Relaxed point defects in Ce2AlN3 (C2/c)

Each is one defect in a periodic cell, named by the atoms that it adds and removes. Nearby atoms may have rearranged, and its site needn't be the most stable one. Unless it was free, the lattice is the bulk crystal's, which may come from another functional.

One N vacancy (Al12Ce24N35, net moment 24.6 μB), relaxed in r2SCAN:
71
Lattice="-8.3497 5.3546 -0.0179 -8.3497 -5.3546 -0.0179 -16.0394 0 11.7661" pbc="T T T"
N -12.305 -1.091 0.357
N -9.533 4.284 0.352
N -6.963 -1.082 0.485
Ce -9.727 -1.167 0.807
Ce -15.296 -1.137 0.841
Ce -4.243 -1.153 0.905
N -10.02 -3.514 1.511
N -12.792 1.821 1.507
N -7.173 1.932 1.473
Ce -12.513 -3.172 1.708
Ce -15.243 2.105 1.71
Ce -9.7 2.19 1.7
Al -18.074 -0.012 1.898
Al -12.451 -0.019 1.918
Al -7.044 0.083 1.988
N -13.712 -0.961 2.941
N -16.534 -0.006 2.915
N -10.88 -0.05 2.892
N -11.007 4.394 2.907
N -5.489 -0.05 2.973
Al -20.618 -0.019 3.911
Al -14.995 -0.012 3.931
Al -9.325 0.083 3.877
Ce -15.019 -3.164 4.148
Ce -17.826 2.105 4.119
Ce -12.206 2.182 4.139
N -11.927 -3.534 4.34
N -14.699 1.841 4.336
N -9.196 1.932 4.392
Ce -12.126 -1.153 4.96
Ce -17.773 -1.137 4.988
Ce -14.992 4.188 5.041
N -9.407 -1.082 5.38
N -20.764 -1.091 5.472
N -15.186 -1.071 5.495
N -11.966 1.039 6.239
N -23.143 1.065 6.241
N -17.579 1.07 6.272
Ce -17.778 -4.196 6.721
Ce -20.562 1.131 6.736
Ce -15.005 1.124 6.742
N -23.632 -1.844 7.4
N -18.109 -1.848 7.397
N -20.822 3.492 7.36
Ce -20.543 -2.205 7.613
Ce -14.93 -2.194 7.624
Ce -17.714 3.175 7.59
Al -23.312 0.006 7.812
Al -17.751 -0.011 7.824
Al -12.167 -0.016 7.804
N -21.773 -4.381 8.774
N -16.204 -0.08 8.816
N -27.336 -0.033 8.786
N -21.772 -0.033 8.81
N -24.554 1.009 8.798
N -18.985 0.973 8.84
Al -25.796 0.006 9.783
Al -20.241 -0.016 9.827
Al -14.657 -0.011 9.808
Ce -23.044 -2.18 10.023
Ce -17.479 -2.194 10.007
Ce -20.215 3.149 10
N -25.476 -1.844 10.196
N -22.649 3.506 10.217
N -19.937 -1.863 10.254
Ce -28.546 1.131 10.859
Ce -17.404 1.124 10.89
Ce -22.981 1.159 10.892
N -23.18 -4.285 11.342
N -20.443 1.039 11.392
N -25.965 1.065 11.355
